Relaxed structures from a DFT study of an O vacancy near the interface of SiO2 on Si(111)

They can include metastable forms and reference structures, such as a clean host or a free molecule. Learned potentials proposed many of the starting structures, and made any amorphous part.

A periodic cell (H12O169Si364, charge +1, net moment 1 μB), relaxed in HSE06:
545
Lattice="11.5491 13.3358 0 -11.5491 13.3358 0 -0.2515 0.7446 30.4363" pbc="T T T"
Si -2.026 16.963 0.538
Si -2.017 3.618 0.557
Si -3.959 13.515 0.643
Si -0.076 0.292 0.725
Si -0.006 6.921 0.744
Si 3.712 6.96 0.727
Si -5.966 10.336 0.688
Si -1.978 10.267 0.675
Si 1.833 10.288 0.727
Si 5.602 10.349 0.682
Si -0.107 13.621 0.689
Si 7.619 13.552 0.659
Si 1.947 16.788 0.742
Si 0.014 20.231 0.732
Si 3.743 20.26 0.731
Si -1.963 23.601 0.676
Si 1.839 23.601 0.738
Si 3.778 13.726 0.798
Si 5.664 16.935 0.835
Si -3.945 20.172 0.824
Si 1.933 3.555 0.902
Si -3.949 6.858 0.851
Si -7.791 13.722 0.893
Si -5.998 16.857 1.003
Si 7.579 9.162 1.337
Si -3.973 9.176 1.352
Si -3.926 15.775 1.359
Si -0.108 15.843 1.437
Si 7.641 15.805 1.411
Si -0.104 2.517 1.462
Si -1.956 5.804 1.485
Si -7.806 9.144 1.522
Si -0.073 9.154 1.503
Si 3.745 9.177 1.514
Si -9.71 12.497 1.484
Si -5.88 12.515 1.539
Si -2.01 12.479 1.469
Si 1.846 12.527 1.451
Si 5.681 12.532 1.51
Si 9.552 12.484 1.477
Si -1.955 19.135 1.482
Si 1.885 19.053 1.485
Si -5.935 19.16 1.535
Si -0.071 22.466 1.501
Si 1.867 5.802 1.575
Si 5.65 19.154 1.588
Si 3.809 15.838 1.765
Si -7.84 15.795 1.951
Si 7.609 9.157 3.741
Si -0.086 2.503 3.843
Si -1.977 5.804 3.842
Si -3.944 9.159 3.755
Si -2.014 12.484 3.826
Si 1.84 12.5 3.82
Si 9.547 12.484 3.833
Si -3.938 15.813 3.777
Si -0.09 15.831 3.814
Si 7.638 15.811 3.797
Si -1.975 19.135 3.837
Si 1.863 19.109 3.848
Si -0.081 22.472 3.848
Si 1.852 5.81 3.918
Si -7.783 9.145 3.868
Si -0.088 9.151 3.851
Si 3.763 9.158 3.861
Si -9.702 12.489 3.852
Si -5.864 12.488 3.889
Si 5.689 12.501 3.861
Si -5.884 19.139 3.892
Si 5.674 19.158 3.917
Si 3.781 15.824 4.051
Si -7.785 15.815 4.211
Si -3.918 4.7 4.606
Si -2.025 8.043 4.598
Si 1.84 8.049 4.645
Si -5.844 8.058 4.637
Si 5.702 8.055 4.611
Si -3.928 11.36 4.615
Si -0.082 11.382 4.613
Si 3.759 11.388 4.634
Si 7.618 11.363 4.599
Si -2.01 14.71 4.597
Si 9.547 14.707 4.622
Si -3.922 18.035 4.591
Si -0.068 18.03 4.646
Si 1.843 21.347 4.616
Si -2.026 21.375 4.593
Si -0.082 24.703 4.621
Si -0.078 4.704 4.672
Si -7.79 11.37 4.656
Si -9.763 14.682 4.721
Si -5.805 14.689 4.712
Si 1.814 14.701 4.663
Si 5.736 14.704 4.678
Si 3.769 18.057 4.731
Si 3.763 4.742 4.767
Si -3.918 4.708 6.965
Si -0.077 4.706 7.016
Si -2.015 8.041 6.97
Si 1.844 8.044 6.991
Si 5.704 8.047 6.975
Si -5.844 8.053 6.992
Si -7.785 11.371 7.012
Si -3.924 11.36 6.976
Si -0.088 11.378 6.971
Si 3.763 11.38 6.994
Si 7.625 11.361 6.962
Si -5.822 14.693 7.049
Si -2.013 14.71 6.965
Si 1.822 14.698 7.017
Si 5.719 14.699 7.02
Si 9.544 14.705 6.984
Si -3.923 18.041 6.956
Si -0.073 18.038 6.994
Si -2.015 21.373 6.965
Si 1.847 21.36 6.969
Si -0.085 24.704 6.978
Si 3.773 4.727 7.086
Si -9.74 14.687 7.064
Si 3.772 18.05 7.055
Si -2.006 16.931 7.748
Si -2.007 3.594 7.764
Si 1.839 3.592 7.804
Si -3.93 6.928 7.775
Si -0.081 6.939 7.767
Si 3.776 6.958 7.793
Si -5.849 10.269 7.783
Si -1.999 10.26 7.772
Si 1.831 10.264 7.762
Si 5.697 10.269 7.763
Si -7.777 13.594 7.801
Si -3.905 13.572 7.788
Si -0.104 13.588 7.784
Si 3.772 13.602 7.785
Si 7.634 13.574 7.774
Si 11.436 13.572 7.814
Si -5.828 16.933 7.777
Si 1.841 16.925 7.791
Si 5.719 16.932 7.766
Si -3.932 20.262 7.766
Si -0.08 20.267 7.756
Si 3.777 20.279 7.78
Si -2.004 23.592 7.767
Si 1.831 23.581 7.758
Si -2.004 3.6 10.11
Si 1.846 3.594 10.147
Si -3.93 6.932 10.14
Si -0.068 6.937 10.125
Si 3.778 6.94 10.134
Si 1.824 10.25 10.113
Si -5.847 10.268 10.138
Si -1.998 10.265 10.137
Si 5.7 10.268 10.123
Si -3.918 13.575 10.135
Si -0.106 13.584 10.142
Si 7.627 13.575 10.124
Si -5.82 16.931 10.117
Si -2.004 16.936 10.098
Si 1.846 16.929 10.135
Si 5.727 16.931 10.108
Si -3.932 20.267 10.133
Si -0.067 20.269 10.115
Si 3.778 20.267 10.124
Si -1.999 23.598 10.133
Si 1.826 23.575 10.11
Si -7.776 13.598 10.164
Si 3.772 13.601 10.15
Si 11.44 13.575 10.164
Si -0.094 2.481 10.892
Si -1.99 5.828 10.889
Si 1.86 5.82 10.915
Si -7.785 9.155 10.882
Si -3.917 9.162 10.921
Si 3.763 9.163 10.882
Si -9.715 12.455 10.89
Si -5.844 12.482 10.941
Si 1.832 12.465 10.884
Si 5.702 12.482 10.93
Si -7.751 15.849 10.894
Si -3.903 15.8 10.89
Si -0.094 15.82 10.884
Si 3.798 15.85 10.888
Si 7.641 15.798 10.888
Si -5.859 19.144 10.914
Si 5.691 19.141 10.912
Si -1.99 19.163 10.88
Si 1.859 19.153 10.911
Si -3.921 22.497 10.913
Si -0.092 22.474 10.945
Si -0.09 9.143 10.951
Si -2.021 12.475 10.968
Si 9.519 12.47 10.97
Si -0.086 2.484 13.231
Si -1.972 5.832 13.233
Si 3.758 9.157 13.219
Si -9.722 12.44 13.232
Si 1.825 12.446 13.227
Si -3.888 15.795 13.236
Si -0.087 15.821 13.225
Si 7.658 15.795 13.234
Si -7.733 15.877 13.238
Si 3.815 15.877 13.232
Si -1.971 19.167 13.226
Si 3.759 22.487 13.219
Si 1.873 5.817 13.274
Si -0.104 9.132 13.326
Si -3.913 9.166 13.281
Si -5.847 12.485 13.304
Si -2.048 12.485 13.339
Si 5.7 12.485 13.296
Si 9.498 12.481 13.34
Si -5.864 19.131 13.271
Si 5.685 19.129 13.269
Si 1.873 19.152 13.27
Si -3.915 22.502 13.274
Si -0.103 22.466 13.321
Si -9.664 14.705 13.835
Si 1.884 14.709 13.833
Si -5.856 8.042 13.944
Si 5.691 8.045 13.942
Si -3.887 18.031 13.927
Si 7.661 18.029 13.932
Si -0.057 4.703 14.017
Si 1.864 8.036 14.05
Si -7.784 11.354 14.026
Si 3.763 11.36 14.022
Si -5.832 14.738 14.023
Si 5.714 14.737 14.02
Si -0.057 18.038 14.016
Si -2.04 8.012 14.135
Si -0.119 11.373 14.068
Si -1.976 14.722 14.115
Si 9.57 14.72 14.112
Si -2.04 21.347 14.125
Si 1.864 21.37 14.05
Si -0.121 24.704 14.068
Si -3.962 11.354 14.187
Si 7.583 11.352 14.183
Si -7.782 18.064 14.18
Si 3.767 18.063 14.177
Si -9.62 14.682 16.115
Si 1.927 14.684 16.114
Si -3.859 17.995 16.238
Si 7.69 17.993 16.244
Si -5.859 8.039 16.258
Si 5.689 8.043 16.255
Si -0.023 4.714 16.361
Si 1.876 8.037 16.401
Si -7.814 11.34 16.37
Si 3.733 11.345 16.367
Si -0.176 11.366 16.423
Si -5.833 14.748 16.365
Si 5.714 14.747 16.362
Si -0.022 18.048 16.361
Si 1.877 21.372 16.403
Si -0.176 24.697 16.425
Si -2.077 7.947 16.53
Si -1.943 14.744 16.506
Si 9.604 14.742 16.5
Si -2.074 21.284 16.518
Si -4.006 11.333 16.605
Si 7.541 11.332 16.6
Si -7.78 18.073 16.623
Si 3.77 18.071 16.619
Si -7.749 13.582 17.019
Si 3.796 13.585 17.021
Si 1.814 3.455 17.138
Si 1.763 10.274 17.091
Si -11.478 13.624 17.053
Si 0.074 13.627 17.059
Si 1.816 16.79 17.14
Si -5.75 16.982 17.148
Si -4.098 20.128 17.141
Si 1.765 23.609 17.099
Si -1.932 3.677 17.226
Si -4.103 6.787 17.155
Si -0.042 6.926 17.166
Si -3.937 13.644 17.17
Si 7.611 13.642 17.164
Si -1.934 17.016 17.227
Si 5.797 16.978 17.15
Si -0.041 20.261 17.162
Si 3.852 7.056 17.299
Si -5.992 10.151 17.27
Si -2.06 10.171 17.301
Si 5.554 10.157 17.266
Si 3.853 20.387 17.3
Si -2.063 23.502 17.297
H -7.802 13.615 18.497
H 3.739 13.623 18.499
O -10.997 13.8 18.63
O 0.564 13.799 18.634
O 1.518 3.005 18.715
O -4.643 6.463 18.704
O 1.645 10.301 18.722
O 1.529 16.338 18.718
O -4.63 19.809 18.693
O 1.653 23.64 18.73
O -4.115 13.862 18.795
O 7.434 13.861 18.788
O -5.408 17.221 18.753
O 6.131 17.214 18.757
O -1.812 3.906 18.863
O 4.139 7.45 18.899
O -6.297 9.841 18.882
O 5.245 9.853 18.879
O -1.996 9.975 18.948
O -1.821 17.251 18.864
O 4.141 20.773 18.902
O -2.008 23.293 18.942
Si 0.176 6.816 19.494
Si -10.342 14.975 19.529
Si 1.214 14.976 19.538
Si 0.174 20.153 19.49
Si -4.982 18.518 19.634
Si 6.562 18.504 19.646
Si -6.999 8.717 19.848
Si 4.542 8.732 19.845
H 1.223 5.837 19.863
H 1.214 19.167 19.861
O -1.279 6.261 20.04
O -1.286 19.608 20.036
O 0.612 8.276 20.106
Si 1.618 9.556 20.144
O -3.569 11.684 20.106
O 7.991 11.684 20.098
O 0.618 21.611 20.101
Si 1.628 22.887 20.15
Si -2.02 4.815 20.198
Si -3.503 13.29 20.157
Si 8.039 13.29 20.154
O -8.983 14.452 20.229
Si -2.024 18.162 20.199
O -1.988 13.792 20.33
O 9.55 13.805 20.337
O 2.562 14.453 20.256
O -3.611 4.904 20.446
Si -2.641 10.39 20.369
Si -2.642 23.72 20.364
O 3.146 9.193 20.515
O -3.616 18.252 20.452
O 3.156 22.521 20.517
O 0.153 1.897 20.717
O 0.147 15.241 20.714
O -6.233 18.727 20.654
O 5.324 18.695 20.685
O -3.552 9.239 21.028
O -3.562 22.581 21.036
O -6.001 8.476 21.125
O 5.535 8.497 21.127
O 1.119 10.639 21.222
O 1.129 23.959 21.238
O -1.493 10.721 21.432
O -4.311 13.832 21.412
O 7.209 13.817 21.398
Si -0.892 14.228 21.424
Si 10.658 14.221 21.424
O -1.486 24.04 21.421
O -1.416 4.141 21.516
O -6.752 14.73 21.513
O -1.412 17.492 21.515
O 4.78 14.741 21.552
Si -8.349 14.807 21.659
Si 3.183 14.817 21.693
O -0.14 12.898 21.932
O -0.141 26.22 21.914
Si -4.814 9.136 22.034
Si 6.719 9.161 22.035
Si -0.113 11.287 22.016
Si -0.112 24.611 22.015
O -8.808 16.292 22.122
O 2.729 16.31 22.134
Si 5.21 18.83 22.294
Si -6.358 18.852 22.26
Si -5.508 14.201 22.381
Si 6.043 14.218 22.394
O 1.387 6.782 22.587
O -5.225 10.59 22.611
O 6.318 10.62 22.607
O -1.515 15.112 22.637
O 10.048 15.1 22.647
O 1.421 20.164 22.576
O -4.883 6.06 22.684
O -4.912 19.426 22.67
O 3.941 6.433 22.76
O -8.852 13.767 22.8
O 2.657 13.788 22.836
O 3.968 19.768 22.776
Si -1.101 3.332 22.859
Si -1.106 16.676 22.857
H 0.633 20.569 22.937
H 0.593 7.172 22.951
O -6.417 17.432 23.034
O 5.133 17.431 23.102
O 0.442 3.438 23.225
O 0.431 16.772 23.244
O -5.963 12.946 23.256
O 5.594 12.976 23.29
O -4.39 8.374 23.419
O -4.978 15.311 23.413
O 6.616 15.334 23.393
O -4.424 21.736 23.428
Si 2.002 3.377 23.505
O 0.013 10.839 23.549
Si 1.995 16.732 23.521
Si 2.553 6.322 23.61
Si 2.57 19.682 23.611
O -0.005 24.173 23.553
Si -5.503 11.546 23.873
Si 6.049 11.564 23.882
Si -4.485 6.873 24.003
Si -4.514 20.229 23.993
O -1.838 3.991 24.121
O 2.472 4.786 24.076
Si -5.561 16.616 24.12
O -1.859 17.337 24.111
O 2.447 18.151 24.077
Si 6.013 16.598 24.165
Si -9.249 14.018 24.351
Si 2.28 14.047 24.396
O -3.098 6.301 24.644
O -10.763 13.545 24.584
O -9.2 15.604 24.632
O -3.127 19.65 24.624
O 0.764 13.6 24.667
O 2.356 15.635 24.651
O -6.723 11.037 24.793
O 4.826 11.05 24.795
O -4.329 17.385 24.791
O 7.247 17.376 24.827
O -4.221 11.748 24.859
O 7.338 11.748 24.863
H -1.681 13.105 24.885
O 2.301 24.211 24.94
O 2.356 7.128 25.012
Si 0.722 10.581 24.961
O 2.303 10.87 24.951
Si -2.905 18.085 25.047
O -5.745 19.975 25.043
O 5.83 19.976 25.047
O 2.375 20.497 25.008
Si 0.717 23.927 24.961
Si -2.876 4.735 25.073
H 9.894 13.267 25.082
O 0.578 9.02 25.298
O -8.224 13.239 25.326
O 3.313 13.244 25.342
O 0.577 22.369 25.31
O 5.057 16.174 25.394
O -6.549 16.251 25.356
Si -7.997 11.654 25.567
Si 3.551 11.661 25.573
Si -0.424 13.067 25.627
Si -0.329 26.451 25.675
O 0.015 11.552 26.042
O 0.027 24.906 26.049
Si 1.462 7.931 26.09
Si 1.474 21.282 26.092
Si -4.019 11.973 26.45
Si 7.539 11.964 26.456
O -2.405 4.605 26.618
O -2.467 17.963 26.601
Si 5.747 19.635 26.629
Si -5.794 19.656 26.628
O -4.054 13.544 26.833
O -2.617 11.306 26.911
O 8.94 11.291 26.913
O 7.513 13.526 26.856
O -0.564 13.974 26.945
Si -6.4 16.648 26.898
Si 5.14 16.608 26.947
O -0.201 0.699 26.985
O 0.343 7.137 26.976
O -5.692 18.093 27.04
O 5.806 18.079 27.029
O 0.352 20.471 26.962
O -4.505 20.449 27.137
O -4.499 7.057 27.163
O 2.473 8.584 27.176
O 3.768 11.447 27.166
O -7.787 11.458 27.164
O 2.469 21.934 27.192
O 4.381 6.809 27.289
O 6.367 11.226 27.259
O -5.19 11.258 27.271
O 4.377 20.169 27.256
O 3.692 16.639 27.632
O -7.853 16.739 27.646
O -5.609 15.512 27.714
O 6.041 15.544 27.747
O -0.485 3.208 27.845
O -0.918 9.378 27.809
O -3.044 15.727 27.825
O 8.648 15.658 27.792
O -0.605 16.491 27.801
O -0.909 22.714 27.804
Si -2.041 3.675 27.894
O 1.588 15.129 27.917
Si -2.119 17.037 27.881
Si 3.747 8.086 28.029
Si 5.013 10.84 28.004
Si -6.543 10.85 28.007
Si -4.241 14.685 27.953
Si 7.382 14.692 27.964
Si -0.007 15.002 28.038
Si 3.757 21.429 28.026
Si 0.204 1.757 28.124
O -2.076 7.055 28.113
Si -0.64 7.793 28.09
O -6.675 9.249 28.061
O 4.867 9.236 28.074
Si -2.236 10.281 28.099
O -2.076 20.394 28.069
Si -0.635 21.126 28.07
Si -2.22 23.62 28.11
Si -3.572 7.637 28.308
O -3.472 9.246 28.275
Si -3.562 20.982 28.296
O -3.454 22.588 28.324
Si 2.713 15.969 28.709
Si -8.155 16.542 29.193
O -2.306 4.383 29.334
O -2.332 17.767 29.318
O -4.279 14.068 29.442
O -0.316 1.104 29.517
O 3.337 7.664 29.525
O -2.072 11.112 29.47
O -6.495 11.385 29.523
O 5.074 11.378 29.516
O 7.36 14.089 29.459
O -0.433 14.423 29.484
O -0.005 20.943 29.538
O 3.377 21.008 29.527
O -2.043 24.461 29.473
O 0.009 7.619 29.554
O 3.512 14.898 29.636
O 2.004 17.146 29.592
O 2.167 4.081 29.727
O -4.269 7.225 29.687
H 1.592 10.993 29.673
O -8.015 15.04 29.733
O -4.261 20.523 29.663
H 1.599 24.338 29.683
H 5.258 17.697 29.792
H -6.806 17.338 29.853
